Relaxed surfaces of Gd2Si2O7 (P21/c)

Miller indices refer to the conventional cell with roughly a = 6.6 Å, b = 6.6 Å, c = 12.5 Å, beta = 107.8°. A slab's termination, or an adsorbate's site, needn't be the most stable one. Unless it was free, the lattice is the bulk crystal's, which may come from another functional.

A (10-1) slab with H2O added as an adsorbate (16 Gd, 2 H, 57 O and 16 Si atoms), relaxed in r2SCAN with the first 25 atoms held:
91
Lattice="6.6585 0 0 0 12.2575 0 0 0 28.2995" pbc="T T F"
O 0.588 3.767 6.397
O 1.621 1.288 6.779
O 2.388 10.929 6.835
Si 0.72 2.52 7.39
O 4.891 9.594 7.417
O 2.814 6.571 7.475
Gd 0.699 5.555 7.624
O 0.42 7.94 7.575
Si 2.147 0.016 7.658
O 5.051 4.999 7.711
Gd 2.616 8.981 7.766
O 5.959 1.88 7.933
Si 5.822 8.622 8.328
Si 4.029 6.046 8.402
O 3.488 0.575 8.497
O 1.607 3.219 8.642
Gd 5.507 11.627 8.556
Gd 4.16 3.005 8.683
O 4.824 7.413 8.911
O 1.075 11.969 8.856
O 6.26 9.601 9.554
O 3.529 5.247 9.734
O 3.252 10.189 9.663
O 0.616 5.68 9.926
O 1.973 8.007 10.072
O 5.512 3.432 10.572
Gd 2.564 0.039 10.705
O 3.244 2.336 10.821
O 5.145 11.955 10.807
Gd 1.158 3.576 10.874
Si 1.197 6.81 10.917
Si 2.819 9.19 10.868
O 0.67 1.28 11.033
O 4.076 8.503 11.588
Si 4.47 2.949 11.722
Gd 4.509 6.166 11.664
Si 6.117 0.572 11.797
O 6.605 7.472 11.751
Gd 5.959 9.756 11.826
O 1.843 10.086 11.822
O 2.222 6.274 12.041
O 5.181 1.709 12.55
O 3.965 4.108 12.701
O 0.071 4.787 12.802
O 6.585 11.845 12.985
O 2.698 0.279 13.104
O 1.492 2.674 13.258
O 4.397 10.381 13.764
Si 0.55 3.814 13.995
O 4.787 6.56 13.984
Gd 0.678 6.887 13.967
O 0.019 9.171 14.041
Si 2.199 1.435 14.095
O 2.553 8.149 14.209
Gd 2.118 10.502 14.152
O 5.998 3.113 14.767
Gd 5.529 0.828 14.908
Si 3.805 7.456 14.932
Si 5.427 9.831 14.874
O 3.427 2.043 14.995
O 1.516 4.695 14.983
Gd 4.087 4.343 15.095
O 1.153 0.924 15.224
O 4.65 8.64 15.727
O 6.012 10.961 15.861
O 3.371 6.455 16.135
O 0.355 7.023 16.232
O 3.085 11.383 16.168
O 5.571 4.682 16.93
O 1.826 9.161 16.89
O 5.116 1.179 17.133
Gd 2.541 1.373 17.191
Gd 1.141 5.004 17.239
O 3.17 3.806 17.3
Si 0.772 7.997 17.465
Si 2.527 10.553 17.453
O 0.724 2.497 17.902
Gd 3.966 7.668 18.03
Si 4.502 4.385 18.131
Gd 5.83 11.098 18.129
O 1.426 11.524 18.124
O 6.174 8.718 18.185
Si 5.951 1.889 18.404
O 1.683 7.019 18.394
O 3.733 10.051 18.418
O 5.069 3.135 19.011
O 4.239 5.727 18.952
O 5.937 0.655 19.447
O 3.216 0.894 19.459
H 4.156 0.821 19.759
H 2.69 0.187 19.85

A (10-1) slab with H2O added as an adsorbate (16 Gd, 2 H, 57 O and 16 Si atoms), relaxed in r2SCAN with the first 25 atoms held:
91
Lattice="6.6585 0 0 0 12.2575 0 0 0 28.2995" pbc="T T F"
O 0.588 3.767 6.397
O 1.621 1.288 6.779
O 2.388 10.929 6.835
Si 0.72 2.52 7.39
O 4.891 9.594 7.417
O 2.814 6.571 7.475
Gd 0.699 5.555 7.624
O 0.42 7.94 7.575
Si 2.147 0.016 7.658
O 5.051 4.999 7.711
Gd 2.616 8.981 7.766
O 5.959 1.88 7.933
Si 5.822 8.622 8.328
Si 4.029 6.046 8.402
O 3.488 0.575 8.497
O 1.607 3.219 8.642
Gd 5.507 11.627 8.556
Gd 4.16 3.005 8.683
O 4.824 7.413 8.911
O 1.075 11.969 8.856
O 6.26 9.601 9.554
O 3.529 5.247 9.734
O 3.252 10.189 9.663
O 0.616 5.68 9.926
O 1.973 8.007 10.072
O 5.507 3.439 10.579
Gd 2.561 0.038 10.702
O 3.241 2.337 10.825
O 5.141 11.959 10.81
Gd 1.153 3.575 10.88
Si 1.202 6.808 10.917
Si 2.824 9.187 10.866
O 0.664 1.28 11.032
O 4.082 8.496 11.58
Si 4.465 2.951 11.728
Gd 4.522 6.161 11.658
Si 6.112 0.575 11.803
O 6.613 7.47 11.755
Gd 5.964 9.754 11.827
O 1.848 10.082 11.821
O 2.226 6.269 12.04
O 5.179 1.715 12.559
O 3.958 4.11 12.706
O 0.062 4.792 12.818
O 6.578 11.852 12.994
O 2.683 0.276 13.092
O 1.46 2.678 13.247
O 4.422 10.352 13.744
Si 0.543 3.823 14.016
O 4.823 6.559 13.977
Gd 0.699 6.88 13.967
O 0.048 9.169 14.036
Si 2.179 1.439 14.067
Gd 2.135 10.475 14.148
O 2.583 8.132 14.2
O 5.99 3.134 14.808
Gd 5.486 0.817 14.923
Si 3.84 7.454 14.921
Si 5.458 9.837 14.866
O 3.411 2.062 14.956
O 1.524 4.7 14.99
Gd 4.09 4.359 15.091
O 1.137 0.962 15.221
O 4.693 8.634 15.718
O 6.031 10.975 15.851
O 3.179 11.481 16.038
O 3.424 6.453 16.129
O 0.439 7.082 16.268
O 1.768 9.388 16.711
O 5.6 4.794 17.042
Gd 2.504 1.411 17.094
O 5.065 1.17 17.159
O 3.211 3.788 17.26
Gd 1.188 5.076 17.305
Si 2.657 10.645 17.338
Si 0.914 8.135 17.414
O 0.703 2.501 17.885
Gd 4.171 7.638 18.001
Gd 5.987 11.102 18.143
O 1.653 11.678 18.081
Si 4.501 4.359 18.161
O 6.31 8.757 18.219
O 3.855 10.03 18.232
O 1.938 7.29 18.331
Si 5.944 1.859 18.413
O 5.029 3.084 19.032
O 4.1 5.644 19.038
O 6.075 0.613 19.41
O 1.564 4.862 19.687
H 2.478 5.231 19.765
H 1.564 3.985 20.084

A (10-1) slab with NH3 added as an adsorbate (16 Gd, 3 H, 1 N, 56 O and 16 Si atoms), relaxed in r2SCAN with the first 25 atoms held:
92
Lattice="6.6585 0 0 0 12.2575 0 0 0 28.2995" pbc="T T F"
O 0.588 3.767 6.397
O 1.621 1.288 6.779
O 2.388 10.929 6.835
Si 0.72 2.52 7.39
O 4.891 9.594 7.417
O 2.814 6.571 7.475
Gd 0.699 5.555 7.624
O 0.42 7.94 7.575
Si 2.147 0.016 7.658
O 5.051 4.999 7.711
Gd 2.616 8.981 7.766
O 5.959 1.88 7.933
Si 5.822 8.622 8.328
Si 4.029 6.046 8.402
O 3.488 0.575 8.497
O 1.607 3.219 8.642
Gd 5.507 11.627 8.556
Gd 4.16 3.005 8.683
O 4.824 7.413 8.911
O 1.075 11.969 8.856
O 6.26 9.601 9.554
O 3.529 5.247 9.734
O 3.252 10.189 9.663
O 0.616 5.68 9.926
O 1.973 8.007 10.072
O 5.507 3.438 10.579
Gd 2.561 0.038 10.702
O 3.24 2.337 10.823
O 5.142 11.955 10.81
Gd 1.152 3.574 10.878
Si 1.202 6.807 10.918
Si 2.824 9.187 10.866
O 0.663 1.278 11.031
O 4.083 8.496 11.581
Si 4.464 2.95 11.727
Gd 4.523 6.16 11.659
Si 6.111 0.573 11.801
O 6.614 7.47 11.758
Gd 5.966 9.753 11.826
O 1.849 10.082 11.821
O 2.229 6.272 12.042
O 5.175 1.711 12.554
O 3.959 4.111 12.704
O 0.066 4.796 12.812
O 6.58 11.852 12.993
O 2.687 0.278 13.095
O 1.464 2.679 13.243
O 4.423 10.356 13.746
Si 0.544 3.823 14.008
O 4.823 6.56 13.982
Gd 0.7 6.879 13.973
O 0.05 9.172 14.039
Si 2.179 1.441 14.068
Gd 2.136 10.478 14.145
O 2.583 8.135 14.204
O 5.986 3.125 14.783
Gd 5.485 0.822 14.917
Si 3.841 7.457 14.924
Si 5.46 9.841 14.866
O 3.407 2.067 14.961
O 1.522 4.698 14.986
Gd 4.09 4.358 15.093
O 1.136 0.961 15.22
O 4.696 8.638 15.718
O 6.032 10.979 15.852
O 3.172 11.481 16.041
O 3.425 6.462 16.136
O 0.44 7.08 16.286
O 1.771 9.383 16.729
O 5.607 4.738 16.98
Gd 2.505 1.416 17.096
O 5.057 1.182 17.157
O 3.2 3.82 17.302
Gd 1.184 5.07 17.311
Si 2.651 10.651 17.344
Si 0.911 8.133 17.432
O 0.704 2.495 17.868
Gd 4.163 7.666 17.994
Gd 5.985 11.116 18.138
O 1.646 11.684 18.083
Si 4.531 4.382 18.152
O 6.306 8.766 18.232
O 3.853 10.053 18.245
Si 5.945 1.869 18.405
O 1.93 7.297 18.365
O 5.052 3.105 19.033
O 4.25 5.699 19.022
O 6.069 0.626 19.407
N 1.23 4.899 19.832
H 2.171 5.2 20.08
H 1.073 3.976 20.222
H 0.593 5.535 20.299

A (10-1) slab with NH3 added as an adsorbate (16 Gd, 3 H, 1 N, 56 O and 16 Si atoms), relaxed in r2SCAN with the first 25 atoms held:
92
Lattice="6.6585 0 0 0 12.2575 0 0 0 28.2995" pbc="T T F"
O 0.588 3.767 6.397
O 1.621 1.288 6.779
O 2.388 10.929 6.835
Si 0.72 2.52 7.39
O 4.891 9.594 7.417
O 2.814 6.571 7.475
Gd 0.699 5.555 7.624
O 0.42 7.94 7.575
Si 2.147 0.016 7.658
O 5.051 4.999 7.711
Gd 2.616 8.981 7.766
O 5.959 1.88 7.933
Si 5.822 8.622 8.328
Si 4.029 6.046 8.402
O 3.488 0.575 8.497
O 1.607 3.219 8.642
Gd 5.507 11.627 8.556
Gd 4.16 3.005 8.683
O 4.824 7.413 8.911
O 1.075 11.969 8.856
O 6.26 9.601 9.554
O 3.529 5.247 9.734
O 3.252 10.189 9.663
O 0.616 5.68 9.926
O 1.973 8.007 10.072
O 5.521 3.426 10.566
Gd 2.575 0.051 10.712
O 3.257 2.338 10.831
O 5.161 11.964 10.821
Gd 1.164 3.574 10.885
Si 1.189 6.813 10.907
Si 2.809 9.195 10.872
O 0.687 1.279 11.063
O 4.065 8.513 11.596
Si 4.489 2.952 11.73
Gd 4.492 6.169 11.663
O 6.588 7.471 11.725
Si 6.127 0.577 11.827
Gd 5.938 9.766 11.8
O 1.829 10.086 11.832
O 2.212 6.278 12.032
O 5.207 1.727 12.574
O 3.981 4.113 12.705
O 0.095 4.737 12.801
O 6.587 11.839 13.012
O 2.742 0.266 13.093
O 1.54 2.642 13.325
O 4.318 10.41 13.822
Gd 0.675 6.886 13.923
Si 0.602 3.808 14.02
O 4.773 6.56 13.981
O 6.626 9.16 13.97
Si 2.301 1.408 14.123
Gd 2.041 10.5 14.148
O 2.542 8.163 14.173
O 6.061 3.132 14.836
Si 5.403 9.816 14.847
O 1.571 4.746 14.945
Si 3.777 7.459 14.917
Gd 5.612 0.834 14.998
O 3.503 2.023 15.048
Gd 4.145 4.358 15.114
O 1.283 0.793 15.234
O 4.637 8.632 15.716
O 6.063 10.925 15.802
O 3.329 6.464 16.118
O 0.445 7.181 16.144
O 1.845 9.416 16.712
O 3.415 11.643 16.672
O 5.584 4.99 16.982
O 5.872 1.082 17.212
Gd 1.255 5.172 17.177
Gd 2.288 1.469 17.279
O 3.31 3.77 17.279
Si 0.859 8.194 17.339
O 0.724 3.023 17.624
Si 2.552 10.632 17.63
Gd 4.071 7.637 18.025
Gd 5.673 11.113 18.025
Si 4.571 4.443 18.143
O 6.22 8.83 18.074
O 1.349 11.513 18.239
O 1.785 7.28 18.31
Si 6.265 2.046 18.521
O 3.657 9.901 18.575
O 5.221 3.227 19.022
O 4.094 5.692 19.025
O 5.286 0.703 19.445
N 1.045 1.654 19.54
H 1.427 2.481 19.984
H 1.003 0.896 20.207
H 5.131 0.867 20.378

A (10-1) slab with NH3 added as an adsorbate (16 Gd, 3 H, 1 N, 56 O and 16 Si atoms), relaxed in r2SCAN with the first 25 atoms held:
92
Lattice="6.6585 0 0 0 12.2575 0 0 0 28.2995" pbc="T T F"
O 0.588 3.767 6.397
O 1.621 1.288 6.779
O 2.388 10.929 6.835
Si 0.72 2.52 7.39
O 4.891 9.594 7.417
O 2.814 6.571 7.475
Gd 0.699 5.555 7.624
O 0.42 7.94 7.575
Si 2.147 0.016 7.658
O 5.051 4.999 7.711
Gd 2.616 8.981 7.766
O 5.959 1.88 7.933
Si 5.822 8.622 8.328
Si 4.029 6.046 8.402
O 3.488 0.575 8.497
O 1.607 3.219 8.642
Gd 5.507 11.627 8.556
Gd 4.16 3.005 8.683
O 4.824 7.413 8.911
O 1.075 11.969 8.856
O 6.26 9.601 9.554
O 3.529 5.247 9.734
O 3.252 10.189 9.663
O 0.616 5.68 9.926
O 1.973 8.007 10.072
O 5.51 3.432 10.574
Gd 2.563 0.039 10.704
O 3.241 2.336 10.821
O 5.144 11.955 10.809
Gd 1.156 3.574 10.875
Si 1.198 6.809 10.917
Si 2.82 9.19 10.867
O 0.667 1.28 11.033
O 4.077 8.503 11.588
Si 4.467 2.948 11.725
Gd 4.511 6.164 11.664
Si 6.114 0.573 11.8
O 6.606 7.473 11.752
Gd 5.96 9.757 11.829
O 1.843 10.087 11.818
O 2.222 6.273 12.041
O 5.178 1.709 12.553
O 3.962 4.108 12.703
O 0.065 4.786 12.802
O 6.584 11.848 12.988
O 2.697 0.281 13.104
O 1.484 2.675 13.255
O 4.413 10.378 13.762
Si 0.541 3.812 13.994
O 4.794 6.56 13.985
Gd 0.683 6.888 13.966
O 0.03 9.171 14.046
Si 2.189 1.435 14.093
Gd 2.124 10.5 14.144
O 2.562 8.149 14.205
O 5.99 3.11 14.771
Gd 5.51 0.819 14.919
Si 3.813 7.458 14.93
Si 5.438 9.833 14.879
O 3.416 2.049 14.994
O 1.51 4.695 14.98
Gd 4.082 4.343 15.097
O 1.137 0.926 15.217
O 4.66 8.639 15.727
O 6.025 10.96 15.87
O 3.377 6.461 16.135
O 3.11 11.381 16.117
O 0.368 7.037 16.235
O 5.56 4.689 16.929
O 1.87 9.16 16.896
O 5.072 1.162 17.173
Gd 2.515 1.378 17.187
Gd 1.131 5.006 17.228
O 3.163 3.818 17.322
Si 2.578 10.564 17.421
Si 0.801 8.007 17.466
O 0.689 2.54 17.855
Gd 3.984 7.681 18.021
Si 4.502 4.397 18.137
Gd 5.89 11.114 18.148
O 1.491 11.549 18.086
O 6.211 8.734 18.191
Si 5.945 1.893 18.41
O 1.704 7.02 18.394
O 3.788 10.084 18.387
O 5.06 3.142 19.029
O 4.26 5.741 18.964
O 6.076 0.665 19.438
N 2.857 1.256 19.687
H 3.638 0.688 20.007
H 1.989 0.849 20.024
H 2.986 2.158 20.13

A (10-1) slab with NH3 added as an adsorbate (16 Gd, 3 H, 1 N, 56 O and 16 Si atoms), relaxed in r2SCAN with the first 25 atoms held:
92
Lattice="6.6585 0 0 0 12.2575 0 0 0 28.2995" pbc="T T F"
O 0.588 3.767 6.397
O 1.621 1.288 6.779
O 2.388 10.929 6.835
Si 0.72 2.52 7.39
O 4.891 9.594 7.417
O 2.814 6.571 7.475
Gd 0.699 5.555 7.624
O 0.42 7.94 7.575
Si 2.147 0.016 7.658
O 5.051 4.999 7.711
Gd 2.616 8.981 7.766
O 5.959 1.88 7.933
Si 5.822 8.622 8.328
Si 4.029 6.046 8.402
O 3.488 0.575 8.497
O 1.607 3.219 8.642
Gd 5.507 11.627 8.556
Gd 4.16 3.005 8.683
O 4.824 7.413 8.911
O 1.075 11.969 8.856
O 6.26 9.601 9.554
O 3.529 5.247 9.734
O 3.252 10.189 9.663
O 0.616 5.68 9.926
O 1.973 8.007 10.072
O 5.51 3.431 10.574
Gd 2.563 0.04 10.704
O 3.241 2.336 10.821
O 5.143 11.955 10.808
Gd 1.156 3.574 10.875
Si 1.198 6.809 10.917
Si 2.82 9.189 10.867
O 0.667 1.279 11.034
O 4.077 8.502 11.587
Si 4.467 2.948 11.724
Gd 4.511 6.164 11.664
Si 6.114 0.572 11.8
O 6.606 7.472 11.752
Gd 5.959 9.757 11.829
O 1.843 10.087 11.818
O 2.222 6.273 12.041
O 5.178 1.708 12.553
O 3.962 4.107 12.703
O 0.066 4.787 12.803
O 6.583 11.846 12.988
O 2.697 0.281 13.104
O 1.485 2.674 13.256
O 4.411 10.375 13.76
Si 0.542 3.811 13.995
O 4.794 6.558 13.984
Gd 0.683 6.888 13.967
O 0.03 9.171 14.045
Si 2.19 1.434 14.094
Gd 2.125 10.499 14.141
O 2.561 8.147 14.208
O 5.99 3.11 14.77
Gd 5.511 0.819 14.919
Si 3.813 7.456 14.931
Si 5.437 9.831 14.878
O 3.417 2.048 14.995
O 1.511 4.693 14.981
Gd 4.082 4.342 15.095
O 1.138 0.925 15.219
O 4.662 8.637 15.727
O 6.023 10.96 15.868
O 3.38 6.457 16.135
O 3.108 11.376 16.117
O 0.37 7.032 16.238
O 5.563 4.687 16.929
O 1.869 9.155 16.902
O 5.074 1.159 17.172
Gd 2.516 1.373 17.189
Gd 1.134 5.003 17.229
O 3.165 3.817 17.32
Si 2.58 10.561 17.423
Si 0.802 8 17.472
O 0.69 2.536 17.86
Gd 3.989 7.677 18.021
Si 4.505 4.394 18.136
Gd 5.896 11.11 18.147
O 1.495 11.548 18.089
O 6.211 8.725 18.196
Si 5.944 1.89 18.41
O 1.708 7.014 18.398
O 3.792 10.079 18.387
O 5.061 3.139 19.028
O 4.262 5.736 18.964
O 6.072 0.661 19.438
N 2.853 1.295 19.69
H 2.005 0.849 20.031
H 3.66 0.779 20.033
H 2.927 2.215 20.109

A (10-1) slab with NH3 added as an adsorbate (16 Gd, 3 H, 1 N, 56 O and 16 Si atoms), relaxed in r2SCAN with the first 25 atoms held:
92
Lattice="6.6585 0 0 0 12.2575 0 0 0 28.2995" pbc="T T F"
O 0.588 3.767 6.397
O 1.621 1.288 6.779
O 2.388 10.929 6.835
Si 0.72 2.52 7.39
O 4.891 9.594 7.417
O 2.814 6.571 7.475
Gd 0.699 5.555 7.624
O 0.42 7.94 7.575
Si 2.147 0.016 7.658
O 5.051 4.999 7.711
Gd 2.616 8.981 7.766
O 5.959 1.88 7.933
Si 5.822 8.622 8.328
Si 4.029 6.046 8.402
O 3.488 0.575 8.497
O 1.607 3.219 8.642
Gd 5.507 11.627 8.556
Gd 4.16 3.005 8.683
O 4.824 7.413 8.911
O 1.075 11.969 8.856
O 6.26 9.601 9.554
O 3.529 5.247 9.734
O 3.252 10.189 9.663
O 0.616 5.68 9.926
O 1.973 8.007 10.072
O 5.506 3.436 10.578
Gd 2.56 0.038 10.701
O 3.238 2.337 10.823
O 5.141 11.955 10.809
Gd 1.152 3.575 10.877
Si 1.201 6.808 10.918
Si 2.823 9.187 10.866
O 0.662 1.278 11.031
O 4.081 8.496 11.582
Si 4.463 2.95 11.727
Gd 4.521 6.158 11.662
Si 6.11 0.573 11.801
O 6.612 7.471 11.757
Gd 5.962 9.753 11.826
O 1.847 10.083 11.82
O 2.226 6.27 12.042
O 5.174 1.71 12.555
O 3.958 4.109 12.706
O 0.057 4.797 12.81
O 6.578 11.85 12.992
O 2.684 0.281 13.093
O 1.46 2.681 13.241
O 4.418 10.359 13.746
Si 0.536 3.823 14.005
O 4.816 6.561 13.983
Gd 0.693 6.881 13.972
O 0.042 9.171 14.04
Si 2.174 1.443 14.066
Gd 2.129 10.481 14.143
O 2.576 8.137 14.202
O 5.981 3.124 14.783
Gd 5.481 0.822 14.917
Si 3.832 7.458 14.924
Si 5.451 9.841 14.867
O 3.401 2.067 14.963
O 1.515 4.7 14.982
Gd 4.084 4.357 15.1
O 1.131 0.96 15.215
O 4.684 8.64 15.72
O 6.025 10.978 15.854
O 3.159 11.47 16.044
O 3.41 6.461 16.133
O 0.419 7.08 16.28
O 1.77 9.365 16.745
O 5.585 4.738 16.983
Gd 2.491 1.409 17.095
O 5.038 1.176 17.158
O 3.184 3.816 17.307
Gd 1.167 5.069 17.303
Si 2.639 10.644 17.35
Si 0.892 8.124 17.435
O 0.689 2.482 17.862
Gd 4.136 7.658 18
Gd 5.967 11.109 18.143
O 1.63 11.678 18.083
Si 4.511 4.378 18.158
O 6.29 8.76 18.234
O 3.842 10.052 18.255
Si 5.929 1.863 18.404
O 1.9 7.267 18.364
O 5.043 3.104 19.036
O 4.219 5.694 19.025
O 6.054 0.621 19.409
N 1.161 4.88 19.817
H 2.1 5.186 20.069
H 1.004 3.951 20.193
H 0.51 5.507 20.278

A (10-1) slab (16 Gd, 56 O and 16 Si atoms), relaxed in r2SCAN with the first 25 atoms held:
88
Lattice="6.6585 0 0 0 12.2575 0 0 0 28.2995" pbc="T T F"
O 0.588 3.767 6.397
O 1.621 1.288 6.779
O 2.388 10.929 6.835
Si 0.72 2.52 7.39
O 4.891 9.594 7.417
O 2.814 6.571 7.475
Gd 0.699 5.555 7.624
O 0.42 7.94 7.575
Si 2.147 0.016 7.658
O 5.051 4.999 7.711
Gd 2.616 8.981 7.766
O 5.959 1.88 7.933
Si 5.822 8.622 8.328
Si 4.029 6.046 8.402
O 3.488 0.575 8.497
O 1.607 3.219 8.642
Gd 5.507 11.627 8.556
Gd 4.16 3.005 8.683
O 4.824 7.413 8.911
O 1.075 11.969 8.856
O 6.26 9.601 9.554
O 3.529 5.247 9.734
O 3.252 10.189 9.663
O 0.616 5.68 9.926
O 1.973 8.007 10.072
O 5.508 3.433 10.575
Gd 2.56 0.039 10.701
O 3.239 2.337 10.821
O 5.144 11.952 10.81
Gd 1.154 3.575 10.874
Si 1.198 6.809 10.918
Si 2.821 9.188 10.866
O 0.664 1.279 11.033
O 4.077 8.502 11.588
Si 4.465 2.949 11.725
Gd 4.513 6.163 11.666
Si 6.112 0.572 11.802
O 6.607 7.473 11.754
Gd 5.96 9.756 11.832
O 1.843 10.085 11.816
O 2.223 6.274 12.043
O 5.172 1.707 12.552
O 3.96 4.108 12.703
O 0.064 4.791 12.807
O 6.584 11.852 12.994
O 2.689 0.277 13.096
O 1.477 2.678 13.247
O 4.424 10.369 13.759
Si 0.536 3.812 13.998
O 4.804 6.558 13.986
Gd 0.687 6.887 13.97
O 0.039 9.17 14.047
Si 2.184 1.437 14.074
Gd 2.133 10.481 14.137
O 2.57 8.142 14.214
O 5.985 3.104 14.766
Gd 5.496 0.81 14.926
Si 3.826 7.455 14.936
Si 5.449 9.834 14.884
O 3.409 2.048 14.979
O 1.505 4.689 14.99
Gd 4.088 4.346 15.1
O 1.141 0.951 15.223
O 4.674 8.637 15.731
O 6.033 10.963 15.875
O 3.395 6.454 16.138
O 3.121 11.396 16.069
O 0.389 7.043 16.246
O 5.574 4.672 16.942
O 1.821 9.233 16.89
Gd 2.489 1.381 17.118
O 5.041 1.167 17.159
Gd 1.144 5.016 17.245
O 3.162 3.81 17.304
Si 2.619 10.598 17.4
Si 0.825 8.022 17.473
O 0.69 2.506 17.866
Gd 4.032 7.664 18.036
Si 4.503 4.369 18.142
O 1.597 11.645 18.091
O 6.228 8.703 18.226
Gd 5.949 11.09 18.177
O 3.834 10.072 18.326
Si 5.929 1.866 18.411
O 1.758 7.051 18.383
O 5.028 3.099 19.022
O 4.265 5.715 18.964
O 6.061 0.62 19.404
